Relaxed structures from a DFT study of B on C's site at the antiphase boundary on (110) in SiC (F-43m)

They can include metastable forms and reference structures, such as a clean host or a free molecule. Learned potentials proposed many of the starting structures, and made any amorphous part.

A guest at one site (BC175Si176, charge -1), relaxed in r2SCAN:
352
Lattice="6.1609 -8.7129 0 6.1609 8.7129 0 0 0 34.0665" pbc="T T T"
Si 4.604 -6.343 0.672
Si 7.717 -6.343 0.671
B 6.161 -5.241 0.68
Si 1.54 -1.97 0.671
Si 4.62 -1.981 0.671
Si 7.702 -1.981 0.671
Si 10.781 -1.97 0.671
C 3.082 -0.886 0.678
C 6.161 -0.888 0.678
C 9.239 -0.886 0.678
Si 4.625 2.384 0.672
Si 7.696 2.384 0.672
C 3.109 3.469 0.678
C 6.161 3.47 0.678
C 9.213 3.469 0.678
C 6.161 7.831 0.678
Si 6.161 -8.499 2.223
Si 3.085 -4.147 2.216
Si 6.161 -4.137 2.242
Si 9.237 -4.148 2.216
C 4.607 -3.04 2.226
C 7.714 -3.04 2.226
Si 3.082 0.199 2.229
Si 6.161 0.202 2.222
Si 9.239 0.199 2.229
C 1.557 1.273 2.222
C 4.623 1.29 2.208
C 7.698 1.291 2.208
C 10.764 1.273 2.222
Si 6.161 4.566 2.219
C 4.622 5.654 2.208
C 7.7 5.654 2.208
Si 4.626 -6.33 3.735
Si 7.696 -6.33 3.735
Si 1.541 -1.971 3.739
Si 4.616 -1.97 3.746
Si 7.706 -1.97 3.746
Si 10.781 -1.971 3.739
Si 4.618 2.384 3.735
Si 7.703 2.384 3.735
C 6.161 -5.241 3.813
C 3.081 -0.886 3.791
C 6.161 -0.886 3.784
C 9.24 -0.886 3.791
C 3.079 3.47 3.776
C 6.161 3.47 3.776
C 9.242 3.47 3.776
C 6.161 7.826 3.781
Si 6.161 -8.501 5.326
Si 6.161 -4.151 5.339
Si 3.083 -4.147 5.323
Si 9.239 -4.147 5.323
C 4.622 -3.065 5.264
C 7.7 -3.065 5.264
Si 3.077 0.213 5.328
Si 6.161 0.212 5.325
Si 9.244 0.213 5.328
C 1.54 1.294 5.262
C 4.62 1.294 5.257
C 7.702 1.294 5.257
C 10.782 1.294 5.262
Si 6.161 4.567 5.324
C 4.62 5.647 5.257
C 7.701 5.647 5.257
Si 4.622 -6.337 6.778
Si 7.7 -6.337 6.778
Si 1.541 -1.982 6.775
Si 4.621 -1.982 6.778
Si 7.701 -1.982 6.778
Si 10.781 -1.982 6.775
Si 4.62 2.375 6.775
Si 7.702 2.375 6.775
C 6.161 -5.243 6.927
C 3.081 -0.889 6.915
C 6.161 -0.888 6.913
C 9.241 -0.889 6.915
C 3.08 3.467 6.912
C 6.161 3.467 6.911
C 9.241 3.467 6.912
C 6.161 7.823 6.912
C 6.161 -4.557 8.409
C 3.08 -0.201 8.401
C 6.161 -0.201 8.399
C 9.241 -0.201 8.401
C 3.08 4.155 8.399
C 6.161 4.155 8.397
C 9.242 4.155 8.399
C 6.161 8.511 8.398
Si 4.621 -3.462 8.526
Si 7.7 -3.462 8.526
Si 1.54 0.894 8.524
Si 4.62 0.893 8.523
Si 7.701 0.894 8.523
Si 10.781 0.894 8.524
Si 4.62 5.25 8.522
Si 7.702 5.25 8.522
Si 6.161 -5.656 9.978
Si 3.08 -1.3 9.975
Si 6.161 -1.3 9.974
Si 9.241 -1.3 9.975
Si 3.08 3.056 9.974
Si 6.161 3.056 9.973
Si 9.242 3.056 9.974
Si 6.161 7.413 9.973
C 4.62 -2.381 10.055
C 7.701 -2.381 10.055
C 1.54 1.974 10.054
C 4.62 1.975 10.053
C 7.701 1.975 10.053
C 10.782 1.974 10.054
C 4.621 6.331 10.052
C 7.701 6.331 10.052
C 6.161 -4.56 11.534
C 3.08 -0.204 11.531
C 6.161 -0.203 11.531
C 9.241 -0.204 11.531
C 3.08 4.153 11.53
C 6.161 4.153 11.53
C 9.241 4.153 11.53
C 6.161 8.509 11.53
Si 4.621 -3.473 11.563
Si 7.701 -3.473 11.563
Si 1.54 0.883 11.563
Si 4.62 0.884 11.562
Si 7.701 0.884 11.562
Si 10.782 0.883 11.563
Si 4.621 5.24 11.561
Si 7.701 5.24 11.562
Si 6.161 -5.653 13.08
C 4.621 -2.384 13.099
C 7.701 -2.384 13.099
Si 3.08 -1.296 13.079
Si 6.161 -1.296 13.079
Si 9.241 -1.296 13.079
C 1.54 1.972 13.099
C 4.621 1.972 13.098
C 7.701 1.972 13.098
C 10.782 1.972 13.099
Si 3.08 3.06 13.079
Si 6.161 3.06 13.078
Si 9.241 3.06 13.079
C 4.621 6.328 13.098
C 7.701 6.328 13.098
Si 6.161 7.416 13.079
C 6.161 -4.562 14.626
Si 4.621 -3.472 14.63
Si 7.701 -3.472 14.63
C 3.08 -0.205 14.625
C 6.161 -0.205 14.625
C 9.241 -0.205 14.625
Si 1.54 0.884 14.63
Si 4.621 0.885 14.63
Si 7.701 0.885 14.63
Si 10.782 0.884 14.63
C 3.08 4.151 14.625
C 6.161 4.151 14.625
C 9.241 4.151 14.625
Si 4.621 5.241 14.63
Si 7.701 5.241 14.63
C 6.161 8.507 14.625
Si 6.161 -5.651 16.168
C 4.621 -2.384 16.169
C 7.701 -2.384 16.169
Si 3.08 -1.295 16.167
Si 6.161 -1.295 16.167
Si 9.241 -1.295 16.167
C 1.54 1.972 16.168
C 4.621 1.973 16.168
C 7.701 1.973 16.168
C 10.782 1.972 16.168
Si 3.08 3.061 16.167
Si 6.161 3.061 16.167
Si 9.241 3.061 16.167
C 4.621 6.329 16.168
C 7.701 6.329 16.168
Si 6.161 7.418 16.167
C 6.161 -4.562 17.712
Si 4.621 -3.472 17.705
Si 7.701 -3.472 17.705
C 3.08 -0.205 17.711
C 6.161 -0.205 17.712
C 9.241 -0.205 17.711
Si 1.54 0.885 17.705
Si 4.621 0.885 17.705
Si 7.701 0.885 17.705
Si 10.782 0.885 17.705
C 3.08 4.151 17.712
C 6.161 4.151 17.711
C 9.241 4.151 17.712
Si 4.621 5.241 17.705
Si 7.701 5.241 17.705
C 6.161 8.508 17.711
C 4.621 -2.384 19.238
C 7.701 -2.384 19.238
C 1.54 1.972 19.238
C 4.621 1.972 19.238
C 7.701 1.972 19.238
C 10.782 1.972 19.238
C 4.621 6.329 19.238
C 7.701 6.329 19.238
Si 6.161 -5.653 19.255
Si 3.08 -1.296 19.256
Si 6.161 -1.296 19.256
Si 9.241 -1.296 19.256
Si 3.08 3.06 19.256
Si 6.161 3.06 19.256
Si 9.241 3.06 19.256
Si 6.161 7.417 19.256
C 6.161 -4.56 20.805
Si 4.621 -3.473 20.772
Si 7.701 -3.473 20.772
C 3.08 -0.204 20.806
C 6.161 -0.203 20.806
C 9.241 -0.204 20.806
Si 1.54 0.883 20.772
Si 4.621 0.884 20.773
Si 7.701 0.884 20.773
Si 10.782 0.883 20.772
C 3.08 4.153 20.806
C 6.161 4.153 20.806
C 9.241 4.153 20.806
Si 4.621 5.24 20.773
Si 7.701 5.24 20.773
C 6.161 8.509 20.806
C 4.62 -2.382 22.282
C 7.701 -2.382 22.282
C 1.54 1.974 22.283
C 4.621 1.975 22.283
C 7.701 1.975 22.283
C 10.782 1.974 22.283
C 4.621 6.331 22.284
C 7.701 6.331 22.284
Si 6.161 -5.656 22.359
Si 3.08 -1.3 22.36
Si 6.161 -1.3 22.36
Si 9.241 -1.3 22.36
Si 3.08 3.056 22.36
Si 6.161 3.056 22.361
Si 9.241 3.056 22.36
Si 6.161 7.413 22.361
Si 4.621 -3.463 23.81
Si 7.701 -3.463 23.81
Si 1.54 0.893 23.811
Si 4.621 0.894 23.811
Si 7.701 0.894 23.811
Si 10.782 0.893 23.811
Si 4.62 5.25 23.812
Si 7.701 5.25 23.812
C 6.161 -4.558 23.934
C 3.08 -0.201 23.936
C 6.161 -0.201 23.937
C 9.241 -0.201 23.936
C 3.08 4.155 23.937
C 6.161 4.155 23.938
C 9.241 4.155 23.937
C 6.161 8.512 23.937
C 6.161 -5.245 25.418
C 3.08 -0.889 25.422
C 6.161 -0.889 25.423
C 9.241 -0.889 25.422
C 3.08 3.467 25.423
C 6.161 3.467 25.424
C 9.241 3.467 25.423
C 6.161 7.823 25.423
Si 4.621 -6.339 25.557
Si 7.701 -6.339 25.557
Si 1.54 -1.983 25.558
Si 4.621 -1.982 25.557
Si 7.701 -1.982 25.557
Si 10.781 -1.983 25.558
Si 4.62 2.374 25.559
Si 7.701 2.374 25.559
Si 6.161 -8.503 27.009
Si 3.081 -4.146 27.009
Si 6.161 -4.146 27.002
Si 9.241 -4.146 27.009
Si 3.08 0.21 27.008
Si 6.161 0.211 27.009
Si 9.242 0.21 27.008
Si 6.161 4.567 27.01
C 4.621 -3.063 27.074
C 7.701 -3.063 27.074
C 1.54 1.292 27.075
C 4.62 1.293 27.078
C 7.701 1.293 27.078
C 10.781 1.292 27.075
C 4.62 5.648 27.078
C 7.701 5.648 27.078
C 6.161 -5.242 28.54
Si 4.622 -6.329 28.594
Si 7.699 -6.329 28.594
Si 1.54 -1.973 28.598
Si 4.62 -1.974 28.595
Si 7.701 -1.974 28.595
Si 10.781 -1.973 28.598
C 3.08 -0.886 28.552
C 6.161 -0.886 28.554
C 9.241 -0.886 28.553
Si 4.62 2.384 28.598
Si 7.702 2.384 28.598
C 3.08 3.47 28.555
C 6.161 3.47 28.556
C 9.242 3.47 28.555
C 6.161 7.826 28.555
Si 6.161 -8.504 30.114
Si 3.083 -4.15 30.116
Si 6.161 -4.154 30.102
Si 9.239 -4.15 30.116
C 4.622 -3.063 30.118
C 7.7 -3.063 30.118
Si 3.077 0.209 30.111
Si 6.161 0.208 30.114
Si 9.244 0.209 30.111
C 1.539 1.296 30.119
C 4.62 1.296 30.124
C 7.702 1.296 30.124
C 10.782 1.296 30.12
Si 6.161 4.563 30.116
C 4.62 5.65 30.125
C 7.701 5.65 30.125
C 6.161 -5.239 31.621
C 3.081 -0.885 31.641
C 6.161 -0.884 31.648
C 9.24 -0.885 31.641
C 6.161 7.828 31.65
Si 4.626 -6.331 31.668
Si 7.696 -6.331 31.668
Si 1.541 -1.972 31.664
Si 4.616 -1.971 31.657
Si 7.705 -1.971 31.657
Si 10.781 -1.972 31.664
Si 4.619 2.383 31.668
Si 7.703 2.382 31.668
C 3.08 3.472 31.655
C 6.161 3.472 31.655
C 9.242 3.472 31.655
Si 6.161 -8.5 33.2
Si 3.085 -4.149 33.207
Si 6.161 -4.139 33.184
Si 9.237 -4.149 33.207
C 4.608 -3.041 33.18
C 7.714 -3.041 33.18
Si 3.082 0.199 33.194
Si 6.161 0.201 33.201
Si 9.24 0.199 33.194
C 1.557 1.273 33.184
C 4.623 1.29 33.198
C 7.698 1.29 33.198
C 10.764 1.273 33.184
Si 6.161 4.565 33.204
C 4.622 5.653 33.198
C 7.7 5.653 33.198

A guest at one site (BC175Si176, charge -1), relaxed in r2SCAN:
352
Lattice="6.1609 -8.7129 0 6.1609 8.7129 0 0 0 34.0665" pbc="T T T"
Si 4.621 -6.33 0.672
Si 7.701 -6.33 0.671
C 6.161 -5.24 0.678
Si 1.54 -1.974 0.672
Si 4.621 -1.974 0.672
Si 7.701 -1.974 0.672
Si 10.782 -1.974 0.672
C 3.081 -0.884 0.678
C 6.161 -0.884 0.678
C 9.242 -0.884 0.678
Si 4.621 2.383 0.672
Si 7.701 2.383 0.672
C 3.081 3.473 0.678
C 6.161 3.472 0.678
C 9.242 3.472 0.678
C 6.161 7.829 0.678
Si 6.161 -8.506 2.222
Si 3.081 -4.15 2.223
Si 6.161 -4.149 2.223
Si 9.242 -4.149 2.223
C 4.621 -3.061 2.204
C 7.701 -3.061 2.204
Si 3.08 0.207 2.222
Si 6.161 0.207 2.223
Si 9.242 0.207 2.223
C 1.54 1.295 2.203
C 4.621 1.295 2.204
C 7.701 1.295 2.205
C 10.782 1.295 2.204
Si 6.161 4.563 2.223
C 4.621 5.651 2.204
C 7.701 5.651 2.204
Si 4.621 -6.329 3.74
Si 7.701 -6.329 3.738
Si 1.54 -1.973 3.739
Si 4.621 -1.973 3.739
Si 7.701 -1.972 3.74
Si 10.782 -1.973 3.739
Si 4.621 2.384 3.74
Si 7.701 2.384 3.74
C 6.161 -5.242 3.772
C 3.081 -0.886 3.772
C 6.161 -0.885 3.773
C 9.242 -0.885 3.773
C 3.081 3.471 3.772
C 6.161 3.471 3.773
C 9.242 3.471 3.773
C 6.161 7.827 3.772
C 4.621 -3.064 5.249
C 7.701 -3.063 5.25
C 1.54 1.292 5.246
C 4.621 1.293 5.25
C 10.782 1.293 5.25
C 4.621 5.649 5.249
C 7.701 5.649 5.249
Si 6.161 -8.502 5.326
Si 3.081 -4.146 5.328
Si 6.161 -4.146 5.327
Si 9.241 -4.146 5.327
Si 3.08 0.211 5.326
Si 6.161 0.211 5.328
Si 9.242 0.211 5.328
C 7.701 1.293 5.25
Si 6.161 4.567 5.328
Si 4.621 -6.339 6.779
Si 7.701 -6.34 6.774
Si 1.54 -1.983 6.778
Si 4.621 -1.983 6.777
Si 7.701 -1.982 6.779
Si 10.782 -1.983 6.778
Si 4.62 2.374 6.779
Si 7.701 2.374 6.779
C 6.161 -5.244 6.902
C 3.081 -0.889 6.901
C 6.161 -0.888 6.904
C 9.242 -0.888 6.904
C 3.08 3.469 6.902
C 6.161 3.468 6.904
C 9.242 3.468 6.904
C 6.161 7.824 6.901
C 6.161 -4.555 8.387
C 3.081 -0.201 8.387
C 6.161 -0.199 8.39
C 9.242 -0.199 8.39
C 3.081 4.157 8.387
C 6.161 4.156 8.39
C 9.241 4.156 8.39
C 6.161 8.512 8.387
Si 4.621 -3.463 8.524
Si 7.701 -3.463 8.525
Si 1.54 0.892 8.517
Si 4.62 0.893 8.526
Si 7.701 0.893 8.527
Si 10.782 0.893 8.526
Si 4.621 5.25 8.524
Si 7.701 5.249 8.525
Si 6.163 -5.656 9.973
C 4.621 -2.382 10.042
C 7.701 -2.381 10.044
Si 3.081 -1.3 9.974
Si 6.161 -1.299 9.977
Si 9.242 -1.299 9.977
C 1.54 1.974 10.028
C 4.62 1.975 10.044
C 7.701 1.975 10.046
C 10.782 1.975 10.044
Si 3.079 3.057 9.973
Si 6.16 3.056 9.977
Si 9.242 3.056 9.977
C 4.621 6.331 10.042
C 7.701 6.33 10.044
Si 6.161 7.413 9.974
C 6.162 -4.561 11.517
C 3.08 -0.202 11.515
C 6.161 -0.202 11.523
C 9.242 -0.202 11.523
C 3.08 4.152 11.517
C 6.161 4.152 11.522
C 9.242 4.152 11.522
C 6.162 8.511 11.515
Si 4.624 -3.475 11.561
Si 7.701 -3.474 11.563
Si 1.54 0.889 11.55
Si 4.618 0.885 11.566
Si 7.701 0.884 11.566
Si 10.784 0.885 11.566
Si 4.618 5.238 11.561
Si 7.701 5.239 11.564
Si 6.166 -5.652 13.084
C 4.62 -2.384 13.081
C 7.701 -2.383 13.09
Si 3.085 -1.299 13.074
Si 6.16 -1.298 13.08
Si 9.242 -1.298 13.08
C 1.54 1.97 13.059
C 4.62 1.973 13.094
C 7.701 1.973 13.094
C 10.783 1.973 13.094
Si 3.075 3.06 13.084
Si 6.159 3.06 13.084
Si 9.244 3.06 13.084
C 4.622 6.329 13.081
C 7.701 6.328 13.088
Si 6.157 7.414 13.074
C 6.144 -4.54 14.607
Si 4.619 -3.465 14.624
Si 7.701 -3.479 14.63
C 3.094 -0.226 14.603
C 6.162 -0.207 14.621
C 9.24 -0.207 14.621
Si 1.54 0.873 14.613
Si 4.617 0.883 14.636
Si 7.701 0.882 14.634
Si 10.786 0.883 14.636
C 3.098 4.173 14.607
C 6.164 4.156 14.621
C 9.239 4.156 14.621
Si 4.623 5.248 14.624
Si 7.701 5.246 14.63
C 6.148 8.487 14.603
Si 6.145 -5.64 16.168
C 4.619 -2.382 16.168
C 7.701 -2.387 16.168
Si 3.081 -1.287 16.168
Si 6.161 -1.299 16.168
Si 9.242 -1.299 16.168
B 1.54 1.973 16.168
C 4.65 1.975 16.168
C 7.701 1.974 16.168
C 10.753 1.975 16.168
Si 3.097 3.073 16.168
Si 6.166 3.06 16.168
Si 9.237 3.06 16.168
C 4.623 6.33 16.168
C 7.701 6.333 16.168
Si 6.16 7.426 16.168
C 6.144 -4.54 17.729
Si 4.619 -3.465 17.712
Si 7.701 -3.479 17.706
C 3.094 -0.226 17.733
C 6.162 -0.207 17.714
C 9.24 -0.207 17.714
Si 1.54 0.873 17.723
Si 4.616 0.883 17.7
Si 7.701 0.882 17.702
Si 10.786 0.883 17.7
C 3.098 4.173 17.729
C 6.164 4.156 17.714
C 9.239 4.156 17.714
Si 4.623 5.248 17.712
Si 7.701 5.246 17.705
C 6.148 8.487 17.733
C 7.701 -2.383 19.246
C 4.62 1.973 19.242
C 7.701 1.973 19.241
C 10.782 1.973 19.241
C 7.701 6.329 19.248
Si 6.166 -5.652 19.252
C 4.62 -2.384 19.255
Si 3.085 -1.299 19.262
Si 6.161 -1.298 19.255
Si 9.242 -1.298 19.255
C 1.54 1.97 19.276
Si 3.075 3.061 19.252
Si 6.159 3.061 19.251
Si 9.244 3.061 19.252
C 4.622 6.329 19.255
Si 6.157 7.414 19.262
C 6.162 -4.561 20.819
Si 4.624 -3.475 20.774
Si 7.701 -3.474 20.772
C 3.08 -0.202 20.82
C 6.161 -0.201 20.813
C 9.242 -0.201 20.813
Si 1.54 0.889 20.785
Si 4.618 0.885 20.77
Si 7.701 0.884 20.77
Si 10.784 0.885 20.77
C 3.08 4.152 20.819
C 6.161 4.152 20.813
C 9.242 4.152 20.813
Si 4.618 5.238 20.774
Si 7.701 5.239 20.771
C 6.162 8.511 20.821
C 4.621 -2.382 22.293
C 7.701 -2.38 22.292
C 1.54 1.975 22.308
C 4.62 1.975 22.291
C 7.701 1.975 22.29
C 10.782 1.975 22.291
C 4.621 6.331 22.294
C 7.701 6.33 22.292
Si 6.163 -5.656 22.362
Si 3.081 -1.299 22.361
Si 6.161 -1.299 22.359
Si 9.242 -1.299 22.359
Si 3.079 3.057 22.362
Si 6.16 3.056 22.358
Si 9.242 3.057 22.358
Si 6.161 7.414 22.361
Si 4.621 -3.463 23.811
Si 7.701 -3.463 23.81
Si 1.54 0.892 23.819
Si 4.62 0.893 23.81
Si 7.701 0.893 23.809
Si 10.782 0.893 23.81
Si 4.621 5.25 23.811
Si 7.701 5.249 23.81
C 6.161 -4.555 23.948
C 3.081 -0.201 23.949
C 6.161 -0.199 23.945
C 9.242 -0.199 23.945
C 3.081 4.158 23.948
C 6.161 4.157 23.945
C 9.241 4.157 23.945
C 6.161 8.512 23.949
C 6.161 -5.244 25.434
C 3.081 -0.888 25.434
C 6.161 -0.888 25.431
C 9.242 -0.888 25.431
C 3.08 3.469 25.434
C 6.161 3.469 25.432
C 9.242 3.469 25.432
C 6.161 7.825 25.434
Si 4.621 -6.339 25.557
Si 7.701 -6.339 25.561
Si 1.54 -1.983 25.558
Si 4.621 -1.983 25.558
Si 7.701 -1.982 25.557
Si 10.782 -1.983 25.558
Si 4.62 2.374 25.557
Si 7.701 2.374 25.556
Si 6.161 -8.502 27.009
Si 3.081 -4.145 27.008
Si 6.161 -4.145 27.008
Si 9.241 -4.145 27.009
Si 3.08 0.211 27.009
Si 6.161 0.211 27.007
Si 9.242 0.211 27.007
Si 6.161 4.567 27.008
C 4.621 -3.064 27.087
C 7.701 -3.063 27.086
C 1.54 1.293 27.09
C 4.621 1.293 27.086
C 7.701 1.293 27.085
C 10.782 1.293 27.086
C 4.621 5.649 27.087
C 7.701 5.649 27.086
Si 4.621 -6.329 28.596
Si 7.701 -6.329 28.598
C 6.161 -5.242 28.564
Si 1.54 -1.973 28.596
Si 4.621 -1.972 28.596
Si 7.701 -1.972 28.596
Si 10.782 -1.972 28.596
C 3.081 -0.885 28.564
C 6.161 -0.885 28.563
C 9.242 -0.885 28.563
Si 4.621 2.384 28.596
Si 7.701 2.384 28.595
C 3.08 3.471 28.564
C 6.161 3.471 28.563
C 9.242 3.471 28.563
C 6.161 7.827 28.564
Si 6.161 -8.506 30.113
Si 3.081 -4.149 30.113
Si 6.161 -4.149 30.113
Si 9.241 -4.149 30.113
C 4.621 -3.061 30.132
C 7.701 -3.061 30.131
Si 3.08 0.207 30.113
Si 6.161 0.207 30.113
Si 9.242 0.207 30.113
C 1.54 1.295 30.133
C 4.621 1.295 30.131
C 7.701 1.295 30.131
C 10.782 1.295 30.131
Si 6.161 4.563 30.113
C 4.621 5.652 30.132
C 7.701 5.651 30.131
Si 4.621 -6.33 31.664
Si 7.701 -6.33 31.664
C 6.161 -5.24 31.658
Si 1.54 -1.974 31.664
Si 4.621 -1.974 31.664
Si 7.701 -1.974 31.664
Si 10.782 -1.974 31.664
C 3.081 -0.884 31.658
C 6.161 -0.884 31.658
C 9.242 -0.884 31.658
Si 4.621 2.383 31.664
Si 7.701 2.383 31.664
C 3.081 3.473 31.658
C 6.161 3.472 31.658
C 9.242 3.472 31.658
C 6.161 7.829 31.658
Si 6.161 -8.507 33.201
Si 3.081 -4.151 33.201
Si 6.161 -4.15 33.201
Si 9.241 -4.15 33.201
C 4.621 -3.062 33.201
C 7.701 -3.061 33.201
Si 3.081 0.206 33.201
Si 6.161 0.206 33.201
Si 9.242 0.206 33.201
C 1.54 1.295 33.201
C 4.621 1.295 33.201
C 7.701 1.295 33.201
C 10.782 1.295 33.201
Si 6.161 4.562 33.201
C 4.621 5.651 33.201
C 7.701 5.651 33.201
